Relaxed point defects in RuMg4Br4Cl6 (C2/m)

Each is one defect in a periodic cell, named by the atoms that it adds and removes. Nearby atoms may have rearranged, and its site needn't be the most stable one. Unless it was free, the lattice is the bulk crystal's, which may come from another functional.

One interstitial Ru atom (Br16Cl24Mg16Ru5, charge +1, atomic moments summing to 1 μB), loosely relaxed in r2SCAN+rVV10:
61
Lattice="-6.326 7.3872 5.9346 -6.326 -7.3872 5.9346 3.1937 -1.8468 11.9105" pbc="T T T"
Cl -2.028 0.002 4.556
Mg -3.103 -1.789 5.907
Mg 0.043 -0.052 5.929
Mg -3.072 1.865 5.906
Ru -6.297 -7.356 6.009
Ru -6.299 3.708 5.952
Cl -0.922 1.849 7.209
Br -7.378 -1.817 7.345
Cl -1.027 -1.822 7.335
Br -7.387 -5.503 7.354
Br -4.345 -3.563 7.432
Br -4.227 0.045 7.405
Br -7.311 1.853 7.369
Br -4.212 3.707 7.43
Br -7.326 5.544 7.393
Ru -3.174 -5.522 8.873
Cl -5.179 -5.553 10.397
Cl -2.126 -3.786 10.363
Br 1.18 -1.864 10.431
Cl -8.354 -3.67 10.491
Cl -5.283 -1.82 10.509
Cl -2.165 -0.005 10.499
Cl -8.403 0.042 10.616
Cl -5.345 1.848 10.648
Cl -8.38 3.694 10.582
Cl -5.252 5.503 10.558
Mg -6.273 -3.663 11.84
Mg -3.195 -1.833 11.824
Mg -3.119 -5.598 11.906
Mg 0.044 -3.734 11.879
Mg -9.378 -1.873 11.878
Mg -6.305 -0.033 11.95
Mg -0.059 -0.004 11.856
Mg -3.183 1.833 11.91
Mg -9.478 1.903 11.878
Mg -6.307 3.73 11.963
Cl -4.169 -3.719 13.143
Cl -1.108 -1.921 13.14
Cl -4.196 -7.391 13.205
Cl -1.054 -5.546 13.218
Cl -4.203 -0.034 13.245
Cl -1.088 1.821 13.241
Cl -7.315 -1.876 13.269
Cl -4.211 3.687 13.278
Cl -7.414 1.839 13.415
Br -10.584 -0.031 13.503
Br -5.239 -5.55 16.315
Br -5.195 -1.86 16.341
Br -5.168 1.824 16.347
Br -2.136 -7.37 16.446
Br -2.13 -3.682 16.395
Br -2.1 0.014 16.422
Cl -8.489 -3.724 16.472
Cl -8.395 -0.087 16.46
Br -2.081 3.729 16.473
Ru -3.171 -5.504 17.834
Mg -6.378 -3.711 17.815
Mg -9.48 -1.897 17.849
Ru -3.126 -1.84 17.838
Mg -6.303 -0.038 17.851
Cl -7.396 -1.862 19.195

Cl in place of one Mg atom (Br16Cl25Mg15Ru4, charge -1), loosely relaxed in r2SCAN+rVV10:
60
Lattice="-6.326 7.3872 5.9346 -6.326 -7.3872 5.9346 3.1937 -1.8468 11.9105" pbc="T T T"
Cl -2.065 0.075 4.645
Ru -6.332 -0.022 5.949
Mg -3.031 -1.93 5.954
Mg 0.024 -0.019 5.986
Mg -3.075 1.857 6.023
Ru -6.323 3.73 5.954
Br -4.289 -3.698 7.341
Br -7.406 -5.525 7.442
Br -7.364 -1.851 7.376
Cl -0.981 -1.806 7.392
Br -4.247 -0.022 7.429
Cl -0.978 1.839 7.382
Br -7.314 1.853 7.372
Br -4.233 3.741 7.424
Br -7.339 5.558 7.396
Cl -9.855 1.603 10.008
Cl -7.945 -0.479 10.366
Cl -8.104 4.109 10.39
Br 0.973 -1.873 10.461
Cl -5.199 1.837 10.55
Cl -5.257 -5.545 10.59
Cl -8.372 -3.76 10.583
Cl -2.113 -3.711 10.596
Cl -5.122 -1.937 10.629
Cl -2.133 -0.016 10.606
Cl -5.191 5.598 10.577
Mg -3.175 -5.55 11.908
Mg -6.283 -3.685 11.945
Ru 3.128 -1.809 11.909
Mg -9.34 -1.733 11.866
Mg -3.199 1.853 11.93
Mg -6.358 3.643 11.921
Mg -0.063 -3.739 11.977
Mg -3.153 -1.88 11.988
Mg -6.297 0.039 11.978
Mg -0.104 0.001 11.988
Cl -7.258 1.843 13.243
Cl -4.191 -7.381 13.275
Cl -1.091 -5.554 13.305
Cl -4.179 -3.747 13.325
Cl -7.298 -1.89 13.341
Br -10.606 0.029 13.254
Cl -4.165 -0.008 13.303
Cl -1.1 1.866 13.315
Cl -4.194 3.715 13.255
Cl -1.073 -1.87 13.351
Br -2.592 -7.373 16.433
Br -5.339 -5.52 16.379
Br -2.136 -3.72 16.425
Br -5.224 -1.842 16.382
Br -5.221 1.844 16.393
Br -2.144 3.746 16.425
Cl -8.46 -3.711 16.477
Cl -8.433 0.014 16.499
Br -2.118 0.007 16.48
Ru -3.179 -5.552 17.839
Mg -9.504 -1.846 17.82
Mg -6.413 -3.673 17.864
Mg -6.365 0.001 17.89
Cl -7.434 -1.871 19.179

Cl in place of one Mg atom (Br16Cl25Mg15Ru4, charge -3), loosely relaxed in r2SCAN+rVV10:
60
Lattice="-6.326 7.3872 5.9346 -6.326 -7.3872 5.9346 3.1937 -1.8468 11.9105" pbc="T T T"
Cl -2.097 0.004 4.518
Mg 0.058 0.006 5.834
Ru -6.319 -7.374 5.94
Mg -3.063 -1.9 5.944
Mg -3.059 1.905 5.951
Cl -0.965 -1.678 7.242
Cl -0.968 1.677 7.25
Br -4.301 -3.696 7.325
Br -7.36 -1.813 7.346
Br -4.278 3.709 7.342
Br -7.355 -5.516 7.374
Br -4.237 0 7.393
Br -7.362 1.812 7.357
Br -7.333 5.522 7.376
Cl -9.137 0.001 9.886
Br 1.107 -1.842 10.435
Cl -5.21 -5.561 10.514
Cl -8.304 -3.689 10.509
Cl -5.121 -2.107 10.546
Cl -5.151 2.094 10.534
Cl -8.319 3.691 10.499
Cl -5.239 5.571 10.479
Cl -2.093 -3.657 10.65
Cl -2.112 -0.017 10.562
Mg -8.897 -1.581 11.818
Mg -8.887 1.57 11.805
Mg -3.133 -5.54 11.871
Mg -0.013 -3.692 11.931
Mg -0.061 0.004 11.929
Mg -6.231 -3.684 11.969
Mg -3.257 -1.797 11.979
Mg -3.271 1.796 11.957
Mg -6.245 3.68 11.963
Cl -7.119 -0.007 12.107
Cl -4.158 -7.398 13.174
Cl -1.035 -5.587 13.255
Cl -4.122 -3.8 13.324
Cl -1.028 -1.861 13.297
Br -10.521 0.009 13.267
Cl -1.035 1.871 13.274
Cl -4.139 3.803 13.286
Cl -3.982 0.004 13.373
Cl -7.461 -2.578 13.642
Cl -7.492 2.579 13.631
Br -5.27 -5.548 16.33
Br -5.18 -1.859 16.317
Br -5.234 1.859 16.334
Br -2.113 -3.699 16.417
Cl -8.433 0.038 16.393
Br -2.092 0.005 16.427
Br -2.17 -7.345 16.471
Cl -8.452 -3.77 16.517
Br -2.153 3.656 16.502
Mg -9.492 -1.858 17.713
Ru -3.176 -5.532 17.82
Mg -6.369 -3.695 17.82
Ru -3.123 -1.84 17.827
Mg -6.338 -0.004 17.771
Ru -3.155 1.825 17.835
Cl -7.452 -1.81 19.039

Cl in place of one Mg atom (Br16Cl25Mg15Ru4, charge -2, atomic moments summing to 0.9 μB), relaxed in r2SCAN+rVV10:
60
Lattice="-6.326 7.3872 5.9346 -6.326 -7.3872 5.9346 3.1937 -1.8468 11.9105" pbc="T T T"
Ru -0.025 0.005 0.078
Cl -2.035 0.017 4.658
Ru -6.239 -0.023 5.944
Ru -6.237 3.71 5.944
Ru -6.355 -3.698 6.001
Mg 0.042 -0.035 6
Mg -3.035 1.842 5.988
Mg -3.055 -1.967 6.053
Br -7.041 1.843 7.332
Br -7.425 -5.537 7.448
Br -7.379 -1.789 7.387
Br -4.167 -0.024 7.445
Cl -0.96 1.839 7.364
Br -4.17 3.71 7.446
Br -7.373 5.477 7.387
Br -4.338 -3.678 7.488
Cl -0.954 -1.782 7.456
Cl -2.181 -3.615 10.431
Br 1.094 -1.854 10.423
Cl -2.184 3.589 10.439
Cl -2.146 -0.006 10.524
Cl -5.304 -5.533 10.559
Cl -8.372 -3.714 10.595
Cl -5.249 -1.844 10.617
Cl -8.189 -0.275 10.622
Cl -5.284 1.808 10.603
Cl -8.194 3.956 10.603
Cl -5.254 5.551 10.581
Mg -3.211 -5.5 11.794
Mg -0.069 -3.679 11.817
Mg -6.313 -3.65 11.936
Mg -3.188 -1.851 11.887
Mg -0.069 -0.005 11.898
Mg -3.218 1.829 11.889
Mg -9.387 -1.722 12.007
Mg -6.371 0.041 12.073
Mg -6.397 3.591 12.053
Cl -4.177 -7.367 13.233
Cl -1.297 -5.184 13.19
Cl -4.231 -3.68 13.246
Cl -1.081 -1.82 13.231
Cl -1.094 1.799 13.232
Cl -4.226 3.661 13.246
Cl -4.151 -0.027 13.285
Cl -7.294 -1.92 13.424
Br -10.656 -0.005 13.44
Cl -7.223 1.819 13.445
Br -5.244 -5.541 16.35
Br -2.1 -3.775 16.444
Br -2.026 -0.005 16.424
Br -5.209 -1.78 16.507
Br -5.2 1.765 16.505
Br -2.096 3.775 16.455
Br -2.397 -7.389 16.56
Cl -8.352 -0.008 16.621
Mg -6.404 -3.73 17.763
Mg -9.541 -1.897 17.754
Mg -6.443 -0.004 18.428
Cl -7.624 -2.218 19.13
Cl -6.406 -0.011 20.759

Cl in place of one Ru atom (Br16Cl25Mg16Ru3, charge +1), loosely relaxed in r2SCAN+rVV10:
60
Lattice="-6.326 7.3872 5.9346 -6.326 -7.3872 5.9346 3.1937 -1.8468 11.9105" pbc="T T T"
Cl -2.01 -0.007 4.592
Mg -2.998 1.832 5.944
Ru -6.318 3.442 5.93
Mg -3.033 -1.814 5.988
Mg 0.071 0.004 5.974
Br -7.316 -1.699 7.293
Cl -0.962 1.847 7.342
Br -4.265 -3.64 7.431
Cl -0.978 -1.822 7.368
Br -4.259 0.044 7.425
Br -4.262 3.593 7.43
Br -7.481 -5.057 7.536
Br -7.449 1.769 7.459
Br -7.435 5.038 7.47
Cl -5.256 -5.522 10.541
Cl -2.06 -3.673 10.52
Cl -5.261 -1.835 10.549
Br 1.279 -1.845 10.509
Cl -8.466 -0.008 10.538
Cl -2.07 -0.009 10.525
Cl -5.303 1.838 10.544
Cl -5.277 5.537 10.544
Cl -8.319 -3.718 10.558
Cl -8.336 3.757 10.567
Mg -3.179 -5.529 11.846
Mg -9.463 -1.921 11.82
Mg -3.197 1.842 11.842
Mg -9.442 1.915 11.813
Mg 0.004 -3.751 11.947
Mg -6.262 -3.675 11.932
Mg -3.133 -1.837 11.866
Cl -12.601 0.006 11.928
Mg -6.319 -0.008 11.906
Mg -6.288 3.698 11.936
Mg -0.014 0.062 11.959
Cl -4.183 -7.382 13.236
Cl -1.132 -5.572 13.209
Cl -4.163 -3.67 13.233
Cl -1.002 -1.845 13.244
Cl -4.192 -0.007 13.22
Cl -7.392 1.828 13.247
Cl -1.137 1.904 13.208
Cl -4.209 3.684 13.24
Cl -7.398 -1.832 13.252
Br -10.672 -0.003 13.343
Br -1.986 -6.921 16.246
Br -5.194 -5.486 16.346
Br -5.202 -1.815 16.342
Br -2.016 -0.079 16.297
Br -2.038 3.213 16.303
Cl -8.494 -3.682 16.419
Cl -8.501 -0.014 16.417
Br -5.197 1.746 16.35
Br -2.144 -3.548 16.478
Ru -3.134 -5.466 17.843
Mg -6.434 -3.67 17.79
Mg -9.531 -1.853 17.808
Ru -3.134 -1.688 17.839
Mg -6.464 -0.024 17.816
Cl -7.449 -1.86 19.182

Cl in place of one Ru atom (Br16Cl25Mg16Ru3, charge -1), loosely relaxed in r2SCAN+rVV10:
60
Lattice="-6.326 7.3872 5.9346 -6.326 -7.3872 5.9346 3.1937 -1.8468 11.9105" pbc="T T T"
Cl -0.901 0.002 1.56
Cl -2.055 0.011 4.638
Mg -3.079 -1.866 5.93
Ru -6.292 3.646 5.924
Mg 0.039 -0.005 5.966
Mg -3.073 1.865 5.953
Cl -1.007 -1.842 7.301
Br -7.327 -1.733 7.254
Br -7.316 1.732 7.282
Cl -0.983 1.84 7.334
Br -4.261 -3.65 7.432
Br -4.25 -0.005 7.384
Br -4.244 3.657 7.447
Br -7.497 -4.957 7.523
Br -7.475 4.96 7.538
Br 0.958 -1.851 10.315
Cl -5.28 -5.547 10.535
Cl -2.162 -3.723 10.487
Cl -5.264 -1.844 10.516
Cl -8.349 0.001 10.518
Cl -2.165 0.025 10.468
Cl -5.271 1.852 10.511
Cl -5.27 5.544 10.531
Cl -8.368 -3.66 10.597
Cl -8.375 3.651 10.584
Mg -3.166 -5.548 11.843
Mg 0.003 -3.646 11.831
Mg -3.16 -1.844 11.813
Mg -0.001 -0.044 11.81
Mg -3.177 1.853 11.818
Mg -6.28 -3.688 11.902
Mg -9.482 -1.773 11.927
Mg -6.305 0.004 11.904
Mg -9.487 1.778 11.925
Mg -6.286 3.694 11.9
Cl -1.111 1.876 13.144
Cl -4.185 -7.39 13.213
Cl -1.1 -5.552 13.185
Cl -4.176 -3.694 13.204
Cl -1.111 -1.836 13.202
Cl -4.183 0.004 13.192
Cl -4.171 3.7 13.197
Cl -7.265 -1.869 13.25
Cl -7.265 1.876 13.252
Br -10.247 0.003 13.543
Br -5.169 -5.519 16.303
Br -2.042 -3.7 16.325
Br -5.179 -1.84 16.277
Br -2.027 0.015 16.325
Br -5.162 1.829 16.331
Br -2.072 -7.315 16.433
Cl -8.466 -3.664 16.39
Br -2.069 3.614 16.443
Cl -8.427 -0.017 16.458
Mg -6.38 -3.684 17.747
Ru -3.078 -1.836 17.73
Ru -3.111 -5.502 17.818
Mg -9.488 -1.841 17.791
Mg -6.364 -0.002 17.796
Cl -7.39 -1.86 19.141

Cl in place of one Ru atom (Br16Cl25Mg16Ru3, charge -3), loosely relaxed in r2SCAN+rVV10:
60
Lattice="-6.326 7.3872 5.9346 -6.326 -7.3872 5.9346 3.1937 -1.8468 11.9105" pbc="T T T"
Cl -2.047 0.055 4.481
Mg -3.15 -1.877 5.756
Mg 0.029 0.009 5.867
Mg -3.075 1.865 5.901
Ru -6.305 -3.582 5.951
Ru -6.249 3.58 6.002
Cl -1.122 -1.797 7.081
Br -7.34 -1.696 7.276
Br -4.231 -0.018 7.306
Br -7.314 1.698 7.316
Cl -0.986 1.793 7.32
Br -4.252 -3.585 7.44
Br -4.196 3.591 7.518
Br -7.48 -4.832 7.805
Br -7.418 4.859 7.842
Br 0.33 -1.881 9.824
Cl -2.342 -3.773 10.433
Cl -2.334 0.096 10.411
Cl -5.229 5.522 10.537
Cl -5.281 -5.52 10.569
Cl -5.307 -1.825 10.572
Cl -8.364 -0.01 10.633
Cl -5.31 1.847 10.562
Cl -8.405 3.548 10.625
Cl -8.343 -3.615 10.715
Mg -3.04 -1.834 11.722
Mg -3.133 -5.506 11.874
Mg 0.688 -3.402 11.902
Mg 0.682 -0.311 11.852
Mg -3.155 1.822 11.855
Mg -6.317 3.678 11.902
Mg -6.256 -3.671 11.971
Mg -9.51 -1.785 12.04
Mg -6.295 0.001 11.98
Mg -9.556 1.78 11.996
Cl 2.423 -1.847 12.139
Cl -0.966 -1.833 13.1
Cl -4.218 -7.376 13.19
Cl -1.113 -5.543 13.194
Cl -4.171 -3.652 13.248
Cl -4.171 -0.03 13.236
Cl -1.159 1.908 13.184
Cl -4.208 3.696 13.198
Cl -7.276 -1.852 13.349
Cl -7.278 1.871 13.322
Br -10.367 0.01 13.6
Br -2.099 -3.687 16.247
Br -5.239 -1.835 16.334
Br -2.03 0.013 16.303
Br -2.002 -7.196 16.383
Br -5.188 -5.549 16.36
Cl -8.469 -3.644 16.425
Br -5.118 1.856 16.401
Br -1.943 3.495 16.432
Cl -8.423 -0.026 16.482
Ru -3.093 -1.837 17.71
Mg -6.408 -3.736 17.843
Mg -9.483 -1.836 17.828
Mg -6.377 0.06 17.877
Cl -7.411 -1.843 19.188

Cl in place of one Ru atom (Br16Cl25Mg16Ru3, charge -2, atomic moments summing to 0.9 μB), relaxed in r2SCAN+rVV10:
60
Lattice="-6.326 7.3872 5.9346 -6.326 -7.3872 5.9346 3.1937 -1.8468 11.9105" pbc="T T T"
Cl -2.02 0.046 4.458
Mg -3.106 -1.867 5.759
Mg 0.054 0.005 5.871
Mg -3.048 1.854 5.874
Ru -6.279 -3.58 5.972
Ru -6.248 3.577 6.008
Cl -1.093 -1.807 7.101
Br -7.313 -1.664 7.247
Br -4.218 -0.015 7.273
Br -7.29 1.66 7.278
Cl -0.985 1.798 7.297
Br -4.22 -3.571 7.457
Br -4.192 3.574 7.506
Br -7.405 -4.768 7.795
Br -7.38 4.774 7.81
Br 0.457 -1.832 9.856
Cl -2.298 0.069 10.431
Cl -2.238 -3.757 10.493
Cl -5.32 -1.831 10.55
Cl -5.316 1.842 10.544
Cl -5.228 5.514 10.531
Cl -5.261 -5.513 10.559
Cl -8.405 -0.009 10.627
Cl -8.427 3.539 10.613
Cl -8.387 -3.593 10.682
Mg -3.106 -1.831 11.744
Mg -3.159 1.813 11.839
Mg -3.132 -5.508 11.881
Mg -6.274 -3.672 11.946
Mg 0.449 -3.417 11.923
Mg 0.491 -0.265 11.924
Mg -6.309 3.672 11.897
Mg -6.313 0.002 11.961
Mg -9.532 1.773 12.041
Mg -9.511 -1.775 12.06
Cl 2.178 -1.862 12.48
Cl -4.199 -7.379 13.196
Cl -1.089 -5.545 13.215
Cl -4.192 -3.66 13.237
Cl -1.095 -1.82 13.171
Cl -4.198 -0.015 13.225
Cl -1.113 1.862 13.162
Cl -4.189 3.679 13.198
Cl -7.288 -1.856 13.33
Cl -7.284 1.871 13.318
Br -10.397 0.005 13.617
Br -2.066 -3.71 16.23
Br -5.227 -1.833 16.305
Br -2.019 0.03 16.273
Br -5.159 -5.558 16.385
Cl -8.463 -3.658 16.418
Br -5.126 1.873 16.432
Br -2.107 -7.287 16.523
Cl -8.42 -0.023 16.483
Br -2.074 3.572 16.539
Ru -3.076 -1.843 17.669
Mg -6.407 -3.727 17.807
Mg -9.485 -1.845 17.826
Mg -6.388 0.038 17.857
Cl -7.4 -1.862 19.188

Br in place of one Mg atom (Br17Cl24Mg15Ru4, charge -1), relaxed in r2SCAN+rVV10:
60
Lattice="-6.326 7.3872 5.9346 -6.326 -7.3872 5.9346 3.1937 -1.8468 11.9105" pbc="T T T"
Cl -2.063 0.087 4.654
Ru -6.323 0.003 5.946
Ru -6.314 3.714 5.943
Mg -3.035 -1.922 5.961
Mg 0.033 -0.01 5.983
Mg -3.077 1.858 6.032
Br -4.302 -3.713 7.311
Br -7.411 -5.518 7.422
Br -7.369 -1.836 7.358
Cl -0.973 -1.792 7.396
Br -4.25 -0.02 7.435
Cl -0.974 1.845 7.384
Br -7.319 1.859 7.364
Br -4.238 3.741 7.426
Br -7.34 5.553 7.366
Br -9.768 1.594 10.029
Br 0.976 -1.868 10.446
Cl -7.89 -0.532 10.369
Cl -8.051 4.18 10.384
Cl -5.258 -5.536 10.582
Cl -8.374 -3.759 10.597
Cl -2.111 -3.706 10.571
Cl -5.103 -1.941 10.629
Cl -2.136 -0.008 10.599
Cl -5.2 1.842 10.551
Cl -5.169 5.618 10.571
Mg -3.17 -5.542 11.884
Mg -6.276 -3.683 11.946
Mg -0.059 -3.73 11.945
Ru 3.112 -1.814 11.898
Mg -9.342 -1.734 11.884
Mg -3.194 1.859 11.924
Mg -6.338 3.659 11.933
Mg -3.141 -1.881 11.981
Mg -6.272 0.039 11.993
Mg -0.104 0.004 11.976
Br -10.627 0.043 13.238
Cl -7.258 1.849 13.229
Cl -4.173 -7.369 13.266
Cl -1.082 -5.545 13.272
Cl -4.165 -3.746 13.318
Cl -7.287 -1.889 13.349
Cl -1.069 -1.869 13.338
Cl -4.15 -0.006 13.303
Cl -1.101 1.871 13.306
Cl -4.184 3.724 13.252
Br -2.615 -7.352 16.442
Br -5.343 -5.511 16.375
Br -2.142 -3.707 16.425
Br -5.205 -1.844 16.37
Br -5.198 1.855 16.372
Br -2.14 3.744 16.428
Cl -8.465 -3.708 16.465
Cl -8.424 0.022 16.476
Br -2.1 0.008 16.456
Ru -3.197 -5.529 17.834
Mg -6.412 -3.671 17.848
Mg -9.494 -1.834 17.807
Mg -6.355 0.01 17.854
Cl -7.431 -1.865 19.147

Br in place of one Mg atom (Br17Cl24Mg15Ru4, charge -3), loosely relaxed in r2SCAN+rVV10:
60
Lattice="-6.326 7.3872 5.9346 -6.326 -7.3872 5.9346 3.1937 -1.8468 11.9105" pbc="T T T"
Cl -2.098 0.002 4.511
Mg 0.06 0.007 5.832
Mg -3.063 -1.895 5.936
Mg -3.055 1.895 5.948
Cl -0.964 -1.68 7.232
Cl -0.967 1.671 7.245
Br -4.302 -3.702 7.311
Br -4.288 3.705 7.331
Br -7.352 -5.52 7.361
Br -7.362 -1.801 7.365
Br -4.239 -0.001 7.395
Br -7.363 1.802 7.359
Br -7.334 5.526 7.377
Cl -9.214 0.004 9.894
Cl -5.209 -5.566 10.517
Cl -8.304 -3.694 10.506
Cl -5.05 -2.169 10.502
Br 1.114 -1.845 10.45
Cl -5.088 2.155 10.498
Cl -8.319 3.698 10.488
Cl -5.238 5.579 10.479
Cl -2.1 -0.014 10.558
Cl -2.073 -3.672 10.657
Mg -9.001 -1.622 11.819
Mg -8.974 1.604 11.8
Mg -3.139 -5.538 11.878
Mg -0.005 -3.702 11.94
Ru -12.632 0.006 11.877
Mg -0.061 0.006 11.933
Mg -6.234 -3.659 11.966
Mg -3.227 -1.805 11.975
Br -7.021 -0.022 12.033
Mg -3.245 1.81 11.959
Mg -6.248 3.671 11.955
Cl -4.16 -7.398 13.18
Cl -1.04 -5.589 13.267
Cl -4.125 -3.791 13.33
Cl -1.016 -1.869 13.3
Br -10.537 0.013 13.302
Cl -1.02 1.879 13.284
Cl -4.142 3.803 13.293
Cl -3.917 0.006 13.382
Cl -7.526 2.596 13.627
Cl -7.507 -2.61 13.652
Br -5.269 -5.547 16.337
Br -5.178 -1.852 16.326
Br -5.237 1.855 16.334
Br -2.117 -3.697 16.407
Cl -8.439 0.04 16.399
Br -2.1 0.005 16.434
Br -2.192 -7.322 16.488
Cl -8.431 -3.759 16.53
Br -2.17 3.633 16.507
Mg -9.496 -1.856 17.718
Ru -3.182 -5.506 17.829
Mg -6.356 -3.688 17.831
Ru -3.118 -1.849 17.827
Mg -6.343 0.001 17.776
Ru -3.166 1.818 17.843
Cl -7.454 -1.804 19.037

Br in place of one Mg atom (Br17Cl24Mg15Ru4, charge -2, atomic moments summing to 0.9 μB), loosely relaxed in r2SCAN+rVV10:
60
Lattice="-6.326 7.3872 5.9346 -6.326 -7.3872 5.9346 3.1937 -1.8468 11.9105" pbc="T T T"
Ru -0.049 -0.001 0.059
Cl -2.043 0.034 4.666
Ru -6.235 -0.022 5.932
Ru -6.229 3.729 5.925
Mg 0.043 -0.026 5.994
Mg -3.028 1.85 6.001
Mg -3.056 -1.943 6.08
Br -7.052 1.859 7.307
Br -7.43 -5.528 7.438
Br -7.388 -1.76 7.397
Cl -0.951 1.841 7.373
Br -7.373 5.469 7.394
Br -4.346 -3.683 7.468
Cl -0.94 -1.759 7.474
Br -4.176 -0.007 7.456
Br -4.177 3.711 7.455
Cl -2.166 -3.611 10.413
Br 1.081 -1.84 10.397
Cl -2.181 3.586 10.416
Cl -5.31 -5.525 10.543
Cl -2.14 -0.003 10.519
Cl -8.372 -3.719 10.608
Cl -5.222 -1.854 10.624
Cl -8.12 -0.361 10.643
Cl -5.29 1.808 10.616
Cl -8.146 4.045 10.613
Cl -5.25 5.574 10.56
Mg -3.209 -5.494 11.757
Mg -0.051 -3.669 11.799
Mg -6.305 -3.649 11.941
Mg -3.167 -1.857 11.885
Mg -0.063 0.001 11.888
Mg -3.209 1.834 11.877
Mg -9.384 -1.73 12.037
Mg -6.342 0.029 12.11
Mg -6.384 3.603 12.075
Cl -1.283 -5.197 13.147
Cl -4.159 -7.358 13.203
Cl -4.211 -3.69 13.24
Cl -1.068 -1.823 13.224
Cl -1.088 1.811 13.22
Cl -4.211 3.674 13.235
Cl -4.126 -0.023 13.29
Br -10.655 0.028 13.413
Cl -7.219 1.823 13.45
Cl -7.276 -1.938 13.456
Br -5.263 -5.542 16.319
Br -2.081 -3.773 16.431
Br -2.01 0.002 16.42
Br -2.069 3.796 16.438
Br -2.426 -7.375 16.546
Br -5.201 -1.765 16.484
Br -5.191 1.767 16.475
Cl -8.355 0.002 16.565
Mg -6.392 -3.733 17.74
Mg -9.542 -1.888 17.71
Ru -3.192 -5.516 17.895
Mg -6.447 0 18.331
Cl -7.624 -2.204 19.074
Br -6.363 -0.028 20.864

Br in place of one Ru atom (Br17Cl24Mg16Ru3, charge -1), loosely relaxed in r2SCAN+rVV10:
60
Lattice="-6.326 7.3872 5.9346 -6.326 -7.3872 5.9346 3.1937 -1.8468 11.9105" pbc="T T T"
Cl -2.076 0.016 4.642
Mg -3.104 -1.836 5.991
Mg 0.025 -0.004 5.983
Mg -3.086 1.833 6.042
Ru -6.357 3.627 5.966
Ru -6.393 -0.003 6.063
Br -7.396 -5.462 7.324
Cl -1.037 -1.825 7.317
Br -7.391 5.471 7.328
Cl -0.995 1.814 7.393
Br -4.306 -3.662 7.458
Br -7.453 -1.855 7.461
Br -4.291 -0.007 7.517
Br -7.443 1.852 7.466
Br -4.299 3.665 7.483
Br 0.705 -1.848 10.223
Cl -2.212 -3.723 10.528
Cl -2.213 0.027 10.531
Cl -5.296 -5.546 10.58
Cl -8.346 -3.726 10.645
Cl -5.284 -1.85 10.595
Cl -8.343 -0.006 10.597
Cl -5.293 1.851 10.579
Cl -8.359 3.712 10.602
Cl -5.284 5.545 10.555
Mg -3.179 -5.542 11.871
Mg 0.014 -3.629 11.861
Mg -3.16 -1.849 11.88
Mg 0.01 -0.067 11.86
Mg -3.186 1.846 11.871
Mg -6.295 3.708 11.938
Mg -6.281 -3.703 11.968
Mg -9.446 -1.816 11.987
Mg -6.296 0.001 11.975
Mg -9.451 1.817 11.969
Cl -4.188 -7.397 13.236
Cl -1.088 -5.505 13.181
Cl -1.096 1.821 13.17
Cl -4.177 3.712 13.235
Cl -4.19 -3.703 13.271
Cl -7.294 -1.872 13.322
Cl -1.121 -1.847 13.268
Cl -4.197 0.004 13.269
Cl -7.296 1.885 13.305
Br -10.408 0.006 13.468
Br -1.969 -6.743 16.227
Br -1.949 3.049 16.242
Br -5.216 -5.503 16.328
Br -5.2 1.807 16.339
Cl -8.485 -3.692 16.424
Br -5.2 -1.844 16.38
Br -2.146 -3.56 16.504
Br -2.131 -0.131 16.526
Cl -8.458 0.004 16.456
Mg -6.385 -3.713 17.801
Mg -9.501 -1.839 17.779
Mg -6.377 0.022 17.82
Ru -3.176 -5.469 17.863
Cl -7.401 -1.854 19.09
Br -8.616 -1.847 22.178

Br in place of one Ru atom (Br17Cl24Mg16Ru3, charge -3), relaxed in r2SCAN+rVV10:
60
Lattice="-6.326 7.3872 5.9346 -6.326 -7.3872 5.9346 3.1937 -1.8468 11.9105" pbc="T T T"
Cl -2.056 0.017 4.6
Mg -3.089 -1.9 5.909
Mg 0.024 -0.005 5.948
Mg -3.062 1.892 5.969
Ru -6.367 0.004 6.09
Cl -1.041 -1.813 7.285
Br -7.539 -5.308 7.36
Br -4.344 -3.701 7.376
Cl -0.985 1.798 7.365
Br -4.292 3.708 7.428
Br -7.495 5.326 7.391
Br -7.443 -1.855 7.479
Br -4.224 -0.015 7.467
Br -7.391 1.849 7.541
Br 0.826 -1.851 10.131
Cl -2.199 -3.718 10.436
Cl -2.193 0.013 10.415
Cl -5.292 1.814 10.53
Cl -5.27 -5.536 10.571
Cl -5.285 -1.823 10.556
Cl -8.341 3.687 10.6
Cl -5.248 5.54 10.572
Cl -8.309 -3.709 10.657
Cl -8.433 -0.016 10.651
Br -11.949 0.002 11.528
Mg 0.051 -0.053 11.726
Mg -3.151 -5.53 11.849
Mg 0.081 -3.631 11.754
Mg -3.156 -1.843 11.792
Mg -10.056 1.596 11.83
Mg -3.201 1.832 11.786
Mg -10.067 -1.591 11.857
Mg -6.312 3.668 11.909
Mg -6.286 -3.664 11.958
Mg -6.399 -0.01 12.07
Cl -1.116 1.775 13.029
Cl -1.063 -5.4 13.11
Cl -1.091 -1.834 13.134
Cl -4.223 -7.369 13.229
Cl -4.127 -3.7 13.216
Cl -4.132 -0.009 13.202
Cl -4.17 3.684 13.199
Cl -7.117 1.935 13.345
Cl -7.084 -1.931 13.402
Br -9.772 0.013 13.898
Br -1.993 -6.601 15.907
Br -1.951 2.89 15.93
Br -5.252 -5.431 16.249
Br -5.204 1.737 16.315
Cl -8.476 -3.634 16.437
Br -2.149 -3.518 16.482
Br -5.215 -1.827 16.476
Br -2.116 -0.169 16.515
Cl -8.347 -0.051 16.661
Ru -3.209 -5.408 17.776
Ru -3.162 1.716 17.823
Mg -6.382 -3.706 17.862
Mg -9.487 -1.851 17.882
Mg -6.316 0.031 17.994
Cl -7.417 -1.895 19.276
